Relaxed crystal structures

PdAs6P (Pm-3m), relaxed in LDA:
{"group": "Pm-3m", "cell": {"a": 5.212}, "sites": [["Pd", "1a", 0, 0, 0], ["As", "3d", 0.5, 0, 0], ["As", "3c", 0, 0.5, 0.5], ["P", "1b", 0.5, 0.5, 0.5]]}

PdSb3As3P (Pm-3m), relaxed in LDA:
{"group": "Pm-3m", "cell": {"a": 5.506}, "sites": [["Pd", "1a", 0, 0, 0], ["As", "3d", 0.5, 0, 0], ["Sb", "3c", 0, 0.5, 0.5], ["P", "1b", 0.5, 0.5, 0.5]]}

PdSb6P (R-3m), relaxed in LDA:
{"group": "R-3m", "cell": {"a": 4.067, "c": 40.137}, "sites": [["Pd", "3a", 0, 0, 0], ["P", "3b", 0, 0, 0.5], ["Sb", "6c", 0, 0, 0.1283], ["Sb", "6c", 0, 0, 0.2505], ["Sb", "6c", 0, 0, 0.366]]}
